Relaxed structures from a DFT study of the gas-phase addition Ta((CH3)3CN)(N(CH3)2)3 + HI → Ta((CH3)3CNH)(N(CH3)2)3I

They can include metastable forms and fragments. Learned potentials proposed many of the starting structures.

A free molecule (10 C, 28 H, 1 I, 4 N and 1 Ta atoms, singlet), relaxed in ωB97X-D3(BJ):
44
pbc="F F F"
Ta -0.701 0.025 0.566
C 1.481 -3.551 -0.794
H 1.519 -3.993 0.215
H 2.369 -3.893 -1.348
H 0.584 -3.934 -1.306
C 1.443 -2.019 -0.715
C 1.376 -1.44 -2.13
H 1.399 -0.344 -2.102
H 0.445 -1.754 -2.629
H 2.231 -1.788 -2.731
C 2.699 -1.505 0.005
H 2.759 -1.926 1.021
H 2.668 -0.408 0.09
H 3.616 -1.782 -0.541
N 0.244 -1.637 0.055
H -0.091 -2.414 0.612
C 0.773 0.388 3.159
H 1.037 -0.64 2.874
H 0.175 0.328 4.086
H 1.706 0.943 3.37
N 0.021 1.037 2.097
C -0.283 2.424 2.382
H -0.962 2.517 3.25
H 0.637 2.996 2.609
H -0.766 2.9 1.516
C 1.406 2.036 -0.448
H 2.19 1.752 -1.176
H 1.255 3.129 -0.542
H 1.78 1.82 0.56
N 0.166 1.319 -0.704
C -0.342 1.676 -2.022
H 0.403 1.46 -2.811
H -1.255 1.115 -2.253
H -0.566 2.759 -2.074
C -3.151 1.608 -0.171
H -4.014 1.536 0.517
H -2.48 2.394 0.208
H -3.526 1.935 -1.159
N -2.453 0.342 -0.267
C -3.268 -0.726 -0.818
H -3.653 -0.448 -1.818
H -2.68 -1.648 -0.915
H -4.124 -0.947 -0.155
I -2.068 -1.639 2.438
